Relaxed surfaces of BaCa2Y6O12 (P-6)

Miller indices refer to the conventional cell with roughly a = 10.3 Å, c = 3.4 Å. A slab's termination, or an adsorbate's site, needn't be the most stable one. Unless it was free, the lattice is the bulk crystal's, which may come from another functional.

A (10-10) slab (2 Ba, 4 Ca, 24 O and 12 Y atoms), relaxed in r2SCAN with the first 20 atoms held:
42
Lattice="3.3788 0 0 0 10.2075 0 0 0 32.919" pbc="T T F"
O 0 4.683 12.299
O 1.689 7.023 13.432
O 0 9.804 13.809
O 1.689 2.772 14.146
Y 0 1.554 15.024
Ba 0 5.104 15.017
Y 1.689 8.645 15.013
O 0 7.668 16.011
O 1.689 0.405 16.179
O 0 2.961 16.74
O 1.689 5.516 17.471
Ca 0 0 17.963
Y 1.689 3.336 18.085
Y 0 6.884 18.087
O 1.689 8.46 18.505
O 1.689 1.343 19.206
O 0 3.8 19.691
O 0 6.811 20.39
Y 0 1.769 20.779
Y 1.689 8.434 20.791
O 0 7.289 8.287
O 1.689 0.4 8.997
Y 1.689 8.297 9.161
Y 0 1.71 9.34
Ca 0 5.274 9.274
O 1.689 3.393 9.491
O 1.689 6.358 10.477
O 0 8.856 10.887
O 0 1.748 11.508
Y 1.689 3.37 11.951
Y 0 6.918 11.981
Ca 1.689 10.155 11.969
Ca 1.689 5.037 20.917
O 0 9.781 21.078
O 1.689 1.847 22.26
O 0 4.65 22.582
O 1.689 8.059 23.128
Ba 0 0.08 23.678
Y 0 6.478 23.784
Y 1.689 3.447 23.995
O 0 2.318 24.705
O 1.689 5.576 24.753

A (10-10) slab (2 Ba, 4 Ca, 24 O and 12 Y atoms), relaxed in r2SCAN with the first 21 atoms held:
42
Lattice="3.3788 0 0 0 10.2075 0 0 0 33.1037" pbc="T T F"
Y 1.689 3.336 12.177
Y 0 6.884 12.179
O 1.689 8.46 12.596
O 1.689 1.343 13.298
O 0 3.8 13.783
O 0 6.811 14.481
Y 0 1.769 14.871
Y 1.689 8.434 14.883
Ca 1.689 5.104 15.001
O 0 9.786 15.231
O 1.689 1.92 16.364
O 0 4.7 16.74
O 1.689 7.876 17.078
Ba 0 0 17.948
Y 1.689 3.541 17.944
Y 0 6.658 17.955
O 0 2.564 18.942
O 1.689 5.509 19.11
O 0 8.065 19.671
O 1.689 0.412 20.403
Ca 0 5.104 20.895
O 0 9.81 8.138
O 1.689 3.026 8.501
Y 0 1.61 9.033
Y 1.689 8.84 9.139
Ba 0 4.902 9.26
O 0 7.484 9.919
O 1.689 0.432 10.333
O 0 2.874 10.91
O 1.689 5.499 11.588
Ca 0 0.098 12.058
Y 0 1.701 21.042
Y 1.689 8.392 21.004
O 1.689 3.303 21.488
O 1.689 6.416 22.082
O 0 9.027 22.505
O 0 1.693 23.493
Y 1.689 3.387 23.647
Y 0 6.959 23.779
Ca 1.689 10.003 23.784
O 0 4.679 24.041
O 1.689 7.97 24.668

A (11-20) slab (6 Ba, 12 Ca, 72 O and 36 Y atoms), relaxed in r2SCAN with the first 56 atoms held:
126
Lattice="6.7575 0 0 0 17.6798 0 0 0 31.1112" pbc="T T F"
O 1.689 2.455 12.592
O 5.068 2.455 12.592
O 1.689 10.002 12.599
O 5.068 10.002 12.599
Ba 0 0 13.004
Ba 3.379 0 13.004
Ca 1.689 5.893 13.004
Ca 5.068 5.893 13.004
Ca 0 11.787 13.004
Ca 3.379 11.787 13.004
O 0 7.632 13.407
O 3.379 7.632 13.407
O 0 14.963 13.425
O 3.379 14.963 13.425
O 0 4.675 14.308
O 3.379 4.675 14.308
Y 1.689 8.836 14.566
Y 5.068 8.836 14.566
Y 1.689 3.069 14.771
Y 5.068 3.069 14.771
O 1.689 12.328 14.751
O 5.068 12.328 14.751
Y 1.689 14.615 14.778
Y 5.068 14.615 14.778
O 0 1.723 15.147
O 3.379 1.723 15.147
O 1.689 16.81 15.336
O 5.068 16.81 15.336
O 0 9.834 15.544
O 3.379 9.834 15.544
O 1.689 7.256 16.188
O 5.068 7.256 16.188
Y 0 5.763 16.339
Y 3.379 5.763 16.339
Y 0 11.91 16.327
Y 3.379 11.91 16.327
O 0 14.213 16.4
O 3.379 14.213 16.4
Y 0 0.007 16.553
Y 3.379 0.007 16.553
O 1.689 4.189 16.765
O 5.068 4.189 16.765
O 1.689 1.162 17.702
O 5.068 1.162 17.702
O 1.689 11.294 17.695
O 5.068 11.294 17.695
Ca 0 2.947 18.107
Ca 3.379 2.947 18.107
Ba 0 8.84 18.107
Ba 3.379 8.84 18.107
Ca 1.689 14.733 18.107
Ca 5.068 14.733 18.107
O 0 6.123 18.528
O 3.379 6.123 18.528
O 0 16.472 18.511
O 3.379 16.472 18.511
Ca 6.737 3.382 8.134
Ba 3.424 8.514 8.215
Ca 1.67 14.93 8.164
O 0.016 5.488 8.274
O 3.39 6.203 8.356
O 0.179 16.578 8.452
O 3.214 16.463 8.579
O 0.15 13.424 9.261
O 3.211 13.41 9.264
Y 5.073 17.327 9.44
Y 1.689 0.036 9.618
O 1.597 3.341 9.634
O 5.169 3.448 9.657
Y 1.707 5.702 9.664
Y 5.077 5.71 9.667
Y 5.07 12.094 9.678
O 3.439 10.551 9.86
Y 1.678 11.892 9.917
O 6.67 10.633 10.026
O 1.764 7.905 10.305
O 4.998 7.88 10.336
O 3.495 0.857 10.524
O 6.648 0.926 10.494
Y 3.41 2.979 11.058
Y 0.006 14.625 11.249
Y 3.364 14.655 11.208
O 5.083 16.043 11.174
O 1.662 16.12 11.177
Y 6.752 3.041 11.301
O 3.376 5.263 11.256
O 0.019 5.374 11.313
Y 6.746 8.807 11.33
Y 3.39 8.848 11.527
O 5.05 13.028 11.611
O 1.694 13.012 11.756
O 3.379 13.5 19.335
O 0.024 13.49 19.441
Y 1.682 17.627 19.603
O 5.029 3.478 19.836
Y 5.075 5.855 19.806
Y 5.069 11.86 19.849
Y 5.079 17.661 19.8
O 1.725 3.594 19.909
Y 1.664 5.887 19.946
Y 1.714 11.843 19.872
O 1.627 8.095 20.131
O 5.116 8.101 20.075
O 0.001 10.611 20.252
O 3.412 10.596 20.466
O 3.304 0.922 20.809
O 0.057 0.986 20.763
O 5.152 15.837 21.088
Y 3.394 14.522 21.253
O 1.639 15.931 21.262
Y 6.738 3.216 21.447
Y 0.001 14.341 21.423
Y 3.353 3.053 21.454
O 6.66 5.538 21.498
Y 3.391 8.392 21.539
O 3.504 5.991 21.564
Y 0.028 9.005 21.652
O 1.833 13.026 21.847
O 4.951 13.024 21.856
O 1.65 2.621 22.749
O 1.868 9.495 22.696
Ca 3.398 11.175 22.729
O 5.019 3.45 22.813
O 4.933 9.298 22.784
Ba 1.436 0.296 22.895
Ca 5.097 5.562 23.059

A (11-21) slab (4 Ba, 8 Ca, 48 O and 24 Y atoms), relaxed in r2SCAN with the first 30 atoms held:
84
Lattice="10.7521 0 0 -3.7835 10.0645 0 0 0 27.017" pbc="T T F"
Y 6.555 4.061 11.838
Y 1.506 7.569 11.832
O -0.422 8.83 11.872
Y 0.433 0.637 11.957
Y 5.4 7.793 12.269
Y 4.332 0.873 12.385
Y -0.708 4.369 12.382
O 2.441 9.653 12.371
O 2.263 1.74 12.693
Ca 8.03 1.245 12.815
Ba 3.185 4.6 12.815
O 5.219 2.765 13.047
O 7.471 8.668 13.038
O 5.93 5.781 13.164
O 8.177 3.64 13.482
O -1.277 6.367 13.535
O 10.22 1.274 14
O 0.751 4.112 13.998
O 1.894 7.047 13.996
O 4.647 8.457 14.217
Ca -1.129 8.722 14.224
Y 2.568 9.102 14.649
O 4.423 0.298 14.69
Y 7.617 5.594 14.656
Y 1.495 2.171 14.774
Y 6.462 9.326 15.086
O 7.287 1.122 15.188
Y 5.394 2.406 15.203
Y 0.354 5.902 15.199
O 3.325 3.273 15.511
O 7.078 3.806 8.327
O -0.374 4.155 8.597
O 2.535 5.144 8.627
O 8.77 0.865 8.665
O 4.372 8.189 8.686
Ca 7.815 5.798 8.887
Y 0.584 6.025 9.027
O -1.318 7.288 9.125
Y 5.495 2.726 9.191
Y 6.148 9.256 9.204
Y 8.839 2.835 9.401
Y 4.151 6.26 9.485
Ba 1.679 2.906 9.557
O 1.395 8.161 9.688
Y -0.552 9.247 9.676
O 1.183 0.067 9.915
Ca 3.234 9.749 9.914
O 4.213 1.115 9.986
O 6.468 7.138 10.274
O 4.798 4.248 10.441
O 6.958 2.133 10.697
O 8.394 4.923 10.905
O -0.457 2.518 11.182
O 0.819 5.54 11.189
O 5.371 9.787 11.285
O 3.572 6.87 11.466
Ca -2.213 7.194 11.488
Ca 9.12 2.813 15.493
Ba 4.363 6.144 15.688
O 1.565 0.116 15.841
O 6.279 4.297 15.894
O 7.043 7.32 16.006
O -1.504 5.128 16.21
O -0.12 7.877 16.455
O 1.875 5.59 16.815
O 0.497 2.812 16.873
Ca 3.839 0.212 16.977
O 2.614 8.854 17.092
O 5.682 9.962 17.124
Y 7.445 0.743 17.343
O 5.475 1.85 17.387
Y 2.759 3.6 17.555
Y -1.995 7.101 17.627
Y 0.725 0.693 17.827
O 8.242 2.685 17.942
Y 6.36 3.965 18.009
Y 1.36 7.22 17.959
Ca -0.912 4.224 18.193
O 4.393 5.004 18.178
O 2.625 1.577 18.309
O 7.411 5.717 18.677
Ba 5.76 7.58 18.748
O -2.854 8.78 18.698
O -0.284 6.294 18.857
